Relaxed structures: amorphous Co46Ni33P11Fe10

A learned potential made each cell by melting and quenching, and DFT then relaxed it at 0 K.

A cell of the glass, with its volume free (Co45Fe10Ni32P11), relaxed in r2SCAN:
98
Lattice="10.2708 0 0 0 10.2708 0 0 0 10.2708" pbc="T T T"
Ni 4.282 5.613 0.096
Co 3.437 8.032 0.095
P 3.95 1.72 0.212
P 9.261 9.403 0.562
Ni 4.812 9.969 0.614
Ni 6.213 1.856 0.682
Ni 6.555 4.341 0.679
Ni 9.856 1.202 0.758
Ni 1.192 8.384 0.761
Ni 7.126 9.055 1.042
Co 8.896 5.139 1.134
Co 0.351 3.521 1.18
Co 1.98 1.794 1.317
Fe 7.199 6.68 1.518
Co 3.938 3.602 1.616
Fe 0.658 5.954 1.777
Ni 5.012 7.685 1.805
Ni 8.273 2.853 1.895
Ni 9.316 7.798 1.93
Ni 2.929 6.424 2
P 5.224 5.402 2.098
Co 3.035 9.371 2.263
Co 4.363 1.27 2.443
Co 0.776 10.064 2.399
Ni 8.542 0.12 2.541
P 6.675 1.132 2.698
Ni 5.955 3.198 2.783
Fe 1.974 3.789 2.87
Ni 10.236 1.928 3.042
Co 7.521 5.013 3.178
Ni 1.298 7.918 3.239
Co 5.66 9.448 3.217
Co 9.777 4.279 3.355
Ni 2.201 1.377 3.572
Co 7.515 8.025 3.594
Ni 3.909 5.186 3.854
Co 5.696 6.653 3.933
Ni 9.476 6.594 3.996
Co 1.579 5.758 4.067
Co 3.571 7.814 4.057
Co 8.018 2.308 4.203
Co 3.891 2.871 4.195
Fe 9.664 9.049 4.186
Co 3.754 10.167 4.462
Co 5.643 1.468 4.707
Co 7.471 10.145 4.885
Co 6.042 3.944 4.967
P 9.523 0.945 5.097
Fe 0.811 2.942 5.064
Co 1.327 10.074 5.09
Co 7.475 6.14 5.312
P 8.433 4.069 5.406
Fe 5.439 8.421 5.556
Co 2.758 4.227 5.716
Co 0.666 7.606 5.677
Ni 0.085 5.111 5.757
Co 2.755 1.832 5.948
Co 2.815 6.568 5.942
Co 8.345 8.114 5.974
Fe 4.978 5.666 6.15
Ni 3.014 8.862 6.346
Co 4.617 0.557 6.576
Fe 7.118 1.892 6.578
Co 4.873 3.009 6.835
Co 0.592 1.406 6.936
Ni 8.913 10.231 7.005
Co 7.024 4.656 7.091
Co 6.587 9.681 7.128
Ni 9.033 6.237 7.445
Co 6.551 7.109 7.382
Ni 1.346 3.671 7.492
Ni 9.214 3.68 7.465
P 10.038 8.194 7.605
P 2.173 0.102 7.705
Co 1.247 6.098 7.667
Co 3.382 4.791 7.986
Fe 3.95 7.056 8.077
P 9.176 1.697 8.319
Co 3.054 2.058 8.326
Co 1.845 8.276 8.536
Ni 4.171 9.39 8.467
Co 5.491 1.199 8.672
Co 6.914 3.004 8.684
P 5.681 5.345 8.672
Co 8.109 8.395 8.699
Co 0.092 9.937 9.011
Ni 0.837 2.185 9.331
Ni 7.824 5.636 9.347
P 6.222 9.433 9.306
Co 4.758 3.43 9.396
Ni 0.095 4.783 9.37
Ni 7.885 0.586 9.599
Co 9.929 7.097 9.735
Ni 5.892 7.36 9.784
Ni 8.745 3.168 9.939
Fe 2.007 6.227 9.893
Co 2.397 0.061 10.031
Ni 2.381 3.871 10.08

A cell of the glass, with its volume free (Co47Fe10Ni34P11), relaxed in r2SCAN:
102
Lattice="10.3933 0 0 0 10.3933 0 0 0 10.3933" pbc="T T T"
Fe 4.738 10.064 0.112
Co 0.048 1.759 0.199
P 3.288 1.779 0.226
Ni 1.958 0.054 0.295
Ni 2.625 6.257 0.31
Co 8.51 3.027 0.433
Co 6.425 3.992 0.378
Ni 6.637 1.548 0.485
Ni 0.776 7.812 0.669
P 2.901 8.412 0.759
P 7.348 9.869 0.753
Ni 4.998 5.835 0.883
Fe 1.572 3.467 1.029
Co 8.708 7.522 1.075
Ni 0.36 5.489 1.21
Fe 9.956 9.767 1.205
Ni 6.282 8.091 1.443
Ni 8.297 5.113 1.549
Co 4.736 2.785 1.556
Co 8.597 1.195 2.029
Co 3.476 0.629 2.146
Ni 3.381 4.725 2.081
Co 1.034 1.374 2.281
Ni 6.007 0.255 2.42
Co 4.237 8.746 2.415
Co 9.814 3.251 2.453
P 6.299 5.161 2.493
Co 7.005 2.829 2.648
Co 2.157 6.93 2.586
Co 1.678 9.336 2.59
Co 8.128 9.227 2.718
Ni 10.186 7.819 3.074
P 9.719 5.643 3.174
Co 7.666 6.959 3.196
Ni 1.311 4.59 3.277
Ni 2.927 2.68 3.35
Ni 5.038 6.68 3.486
Co 10.031 0.011 3.606
P 5.059 1.909 3.622
Ni 4.997 4.171 4.02
P 3.197 5.568 4.061
Ni 6.263 8.718 4.086
Ni 7.756 4.616 4.167
Ni 4.404 10.268 4.259
Fe 2.104 0.45 4.41
Co 8.774 2.289 4.401
Co 0.775 2.387 4.44
Fe 3.01 8.152 4.406
Co 7.436 0.389 4.485
Co 10.083 4.314 5.06
Co 1.305 6.357 5.127
Ni 9.243 6.605 5.118
Ni 0.874 8.885 5.056
Fe 8.71 8.872 5.089
Ni 6.489 2.551 5.218
Ni 2.429 3.977 5.404
Ni 6.675 6.728 5.456
Ni 3.996 2.046 5.599
Fe 10.042 0.75 5.8
Co 4.819 8.191 5.832
Ni 4.058 5.929 6.033
Co 5.591 0.324 6.243
P 8.034 5.244 6.286
Co 3.249 9.915 6.32
Ni 1.911 1.599 6.591
Ni 5.989 4.515 6.618
Co 6.922 8.918 6.659
Co 7.821 1.11 6.794
Ni 8.749 3.253 6.798
Ni 2.447 7.766 6.822
Co 10.344 7.842 6.915
Co 0.773 3.452 7.07
P 2.004 5.462 7.062
P 5.498 2.421 7.243
Co 10.083 5.508 7.31
Ni 1.133 9.837 7.33
Co 8.942 9.628 7.507
Co 3.483 3.648 7.642
Co 8.217 7.177 7.718
Co 5.852 6.865 7.826
Ni 10.076 1.487 8.044
Co 4.787 8.982 7.991
Fe 3.61 0.845 8.251
Ni 3.509 6.184 8.463
Fe 6.274 0.373 8.572
Fe 7.827 4.861 8.587
Co 7.321 2.592 8.728
Co 1.098 7.046 8.785
Co 5.413 4.832 8.921
Co 1.787 2.338 9.037
Ni 2.685 8.872 9.003
Co 9.868 3.606 9.104
Co 1.461 4.762 9.178
Co 6.979 8.656 9.297
P 0.351 10.182 9.282
Co 5.018 2.38 9.404
Co 9.478 8.412 9.405
Co 8.498 0.547 9.61
Co 9.536 6.042 9.707
Co 4.731 7.689 9.926
Co 3.537 4.112 10.136
Ni 7.014 6.408 10.093

A cell of the glass, with its volume free (Co45Fe10Ni32P11), relaxed in r2SCAN:
98
Lattice="10.2583 0 0 0 10.2583 0 0 0 10.2583" pbc="T T T"
P 2.193 2.151 0.124
Co 5.369 7.963 0.166
Co 5.465 0.411 0.334
Ni 6.384 3.261 0.576
Co 8.071 5.114 0.58
Ni 0.068 4.218 0.774
Ni 3.663 6.302 0.927
Ni 1.591 10.104 0.921
Ni 10.197 1.692 0.959
Co 7.735 1.064 1.065
Co 5.869 5.522 1.247
Co 7.478 7.397 1.327
Co 4.12 3.802 1.425
Ni 9.368 9.243 1.365
Co 3.835 8.984 1.502
Ni 3.535 1.252 1.591
Co 1.731 7.846 1.866
Ni 8.441 3.279 2.01
Fe 1.839 5.27 2.045
Ni 9.849 6.727 1.996
Co 6.454 9.426 2.089
Ni 1.662 2.823 2.176
Ni 5.747 1.659 2.416
Ni 5.395 7.253 2.722
P 0.363 0.532 2.771
Co 7.65 5.621 2.877
Ni 6.101 3.913 3.073
P 4.676 10.162 3.124
Ni 9.939 4.694 3.22
Ni 2.375 9.941 3.184
Co 3.954 5.388 3.258
Ni 8.481 0.139 3.353
P 7.827 8.206 3.378
P 7.513 2.144 3.583
Co 3.863 2.879 3.576
Co 0.174 8.71 3.616
Co 9.852 2.396 3.89
Fe 3.351 7.852 3.884
Co 1.326 6.518 3.986
Co 1.729 3.969 4.22
Co 1.92 1.618 4.394
Ni 9.136 6.709 4.383
Co 5.804 8.799 4.565
Fe 7.99 4.247 4.902
Ni 6.803 6.519 4.9
Co 3.942 0.556 5.021
Fe 5.671 2.272 5.169
Fe 10.187 0.46 5.282
Co 5.273 4.554 5.254
P 3.055 5.247 5.258
Ni 1.869 9.194 5.402
Co 7.926 1.308 5.519
Ni 8.412 8.873 5.511
Co 4.632 6.881 5.644
Co 0.201 5.152 5.655
P 0.201 7.779 5.76
Co 3.369 2.922 5.891
P 6.145 0.031 6.068
Ni 0.864 2.846 6.198
Co 2.259 6.917 6.325
Fe 4.074 9.005 6.574
Ni 8.374 6.169 6.749
Fe 2.151 0.798 6.819
Co 6.498 7.98 6.862
P 7.331 2.62 7.089
Ni 9.11 3.841 7.134
Co 6.029 5.676 7.18
Ni 3.645 5.037 7.34
Co 10.223 9.495 7.318
Co 4.605 1.115 7.38
Co 9.566 1.51 7.422
Co 5.281 3.325 7.531
Co 7.754 10.224 7.56
Ni 1.221 4.745 7.724
Ni 0.314 7.015 7.801
Ni 2.132 8.795 7.853
Fe 2.777 2.753 8.125
Co 8.492 8.153 8.209
Co 4.501 7.239 8.274
Co 5.608 9.487 8.475
P 2.413 6.404 8.575
Co 7.181 4.297 8.661
Co 1.162 0.697 8.948
Fe 0.419 2.963 8.945
Co 9.357 5.273 8.947
Co 6.718 1.573 9
Co 6.946 6.664 9.172
Fe 3.462 0.082 9.305
Ni 4.92 4.912 9.432
Ni 9.143 0.398 9.475
Co 0.409 8.715 9.641
Co 4.45 2.393 9.707
Co 8.564 2.84 9.842
Ni 2.461 4.384 9.951
Co 2.77 8.11 9.979
Ni 7.377 9.252 10.032
Ni 0.963 6.343 10.207
P 9.124 7.219 10.173

A cell of the glass, with its volume free (Co47Fe10Ni34P11), relaxed in r2SCAN:
102
Lattice="10.3959 0 0 0 10.3959 0 0 0 10.3959" pbc="T T T"
Co 10.154 4.86 0.014
Co 3.404 6.731 0.006
Co 5.116 1.837 0.062
P 4.349 3.911 0.068
Ni 9.152 2.688 0.225
Co 9.071 0.256 0.269
Ni 1.196 0.24 0.64
Ni 3.969 9.145 0.652
Ni 7.017 3.775 0.763
Ni 7.77 6.041 0.855
Ni 7.18 1.507 1.039
Fe 1.653 8.152 0.999
Co 8.214 8.375 1.049
Co 6.344 9.687 1.123
Co 2.99 2.529 1.262
Co 0.762 3.339 1.453
Co 10.014 6.776 1.476
Co 1.698 5.672 1.727
Co 5.81 7.292 1.653
P 4.077 0.669 1.769
P 9.933 1.459 1.9
Ni 4.154 5.12 1.944
Ni 8.991 4.47 2.138
Co 5.42 3.053 2.278
Ni 3.421 7.392 2.33
Ni 10.297 9.326 2.296
Co 8.188 0.072 2.513
Ni 2.406 9.555 2.767
Fe 1.602 1.291 2.889
Co 6.608 5.021 2.872
Ni 4.687 9.241 2.991
Ni 6.01 0.876 3.073
Co 7.974 2.505 3.09
Co 8.288 6.671 3.208
Ni 2.236 3.691 3.292
Ni 6.935 8.674 3.321
Fe 1.116 7.522 3.413
Ni 3.825 1.897 3.701
Ni 0.273 5.36 3.697
Fe 10.255 3.083 3.834
Ni 2.808 5.835 3.903
Fe 5.174 6.834 3.943
Co 9.867 0.808 4.077
P 8.997 8.955 4.189
Co 4.569 4.277 4.281
Co 8.424 4.606 4.596
Co 6.397 2.987 4.69
Co 0.855 9.496 4.664
Co 7.618 0.284 4.94
Ni 3.017 8.067 4.894
P 5.367 0.716 5.138
Ni 1.678 2.026 5.135
Co 9.734 7.097 5.136
Fe 3.021 10.389 5.19
Ni 5.223 8.978 5.251
Co 6.458 5.564 5.449
Co 7.33 7.748 5.466
Co 8.719 2.364 5.602
Co 2.546 4.188 5.639
Ni 1.491 6.425 5.745
Ni 3.997 6.047 5.971
Fe 3.952 2.219 6.138
Co 10.361 4.294 6.085
Co 0.046 0.89 6.413
Co 9.259 9.166 6.577
Co 5.148 4.111 6.704
Co 6.403 1.777 6.795
Co 8.543 5.996 6.82
Ni 1.509 9.191 6.821
Co 7.556 3.858 6.939
Ni 6.685 9.711 7.009
P 1.322 2.86 7.228
Co 5.35 7.534 7.175
P 8.428 0.767 7.383
Ni 4.019 9.674 7.375
Co 2.27 0.934 7.503
Ni 0.2 7.327 7.574
Fe 2.795 7.303 7.599
P 7.594 7.8 7.667
Ni 1.771 5.021 7.806
Co 9.63 2.684 8.111
Co 6.519 5.748 8.125
P 4.77 1.358 8.208
P 10.026 5.183 8.196
Co 3.359 3.068 8.473
Co 4.101 5.422 8.451
Ni 0.204 0.173 8.647
Co 5.89 3.512 8.801
Co 8.127 9.483 9.003
Ni 7.467 1.679 9.092
P 4.389 8.265 9.06
Co 8.143 4.362 9.166
Co 2.116 8.987 9.198
Ni 8.802 6.861 9.278
Ni 5.661 10.089 9.281
Fe 1.184 2.309 9.607
Co 3.13 0.689 9.705
Co 1.131 6.591 9.664
Co 6.466 7.758 9.72
Fe 10.213 8.663 10.012
Ni 2.268 4.481 10.176
Ni 5.655 5.582 10.346
